Relaxed crystal structures

Li3Nb4O12 (P1), relaxed in r2SCAN:
{"group": "P1", "cell": {"a": 5.144, "b": 5.172, "c": 9.712, "alpha": 75.17, "beta": 75.68, "gamma": 60.59}, "sites": [["Li", "1a", 0, 0, 0], ["Li", "1a", 0.2587, 0.2604, 0.2413], ["Li", "1a", 0.7345, 0.7716, 0.7416], ["Nb", "1a", 0.0667, 0.1506, 0.6738], ["Nb", "1a", 0.3403, 0.3746, 0.9183], ["Nb", "1a", 0.615, 0.6181, 0.1675], ["Nb", "1a", 0.8783, 0.8716, 0.404], ["O", "1a", 0.0699, 0.4906, 0.5648], ["O", "1a", 0.0908, 0.7403, 0.8201], ["O", "1a", 0.2411, 0.8651, 0.3081], ["O", "1a", 0.3359, 0.1061, 0.8185], ["O", "1a", 0.3516, 0.5955, 0.068], ["O", "1a", 0.488, 0.8903, 0.5723], ["O", "1a", 0.6013, 0.9839, 0.0635], ["O", "1a", 0.6087, 0.2313, 0.3082], ["O", "1a", 0.7255, 0.3589, 0.8179], ["O", "1a", 0.8621, 0.6032, 0.3104], ["O", "1a", 0.8645, 0.065, 0.5706], ["O", "1a", 0.9882, 0.3524, 0.066]]}

Li3V5O8 (R-3m), relaxed in HSE06:
{"group": "R-3m", "cell": {"a": 5.883, "c": 14.68}, "sites": [["Li", "9d", 0.5, 0, 0.5], ["V", "3a", 0, 0, 0], ["V", "3b", 0, 0, 0.5], ["V", "9e", 0.5, 0, 0], ["O", "6c", 0, 0, 0.2563], ["O", "18h", 0.1617, 0.8383, 0.5884]]}

Li8MnO6 (R-3), relaxed in r2SCAN:
{"group": "R-3", "cell": {"a": 5.296, "c": 14.638}, "sites": [["Li", "6c", 0, 0, 0.3408], ["Li", "18f", 0.0178, 0.3718, 0.8829], ["Mn", "3a", 0, 0, 0], ["O", "18f", 0.0114, 0.306, 0.0771]]}
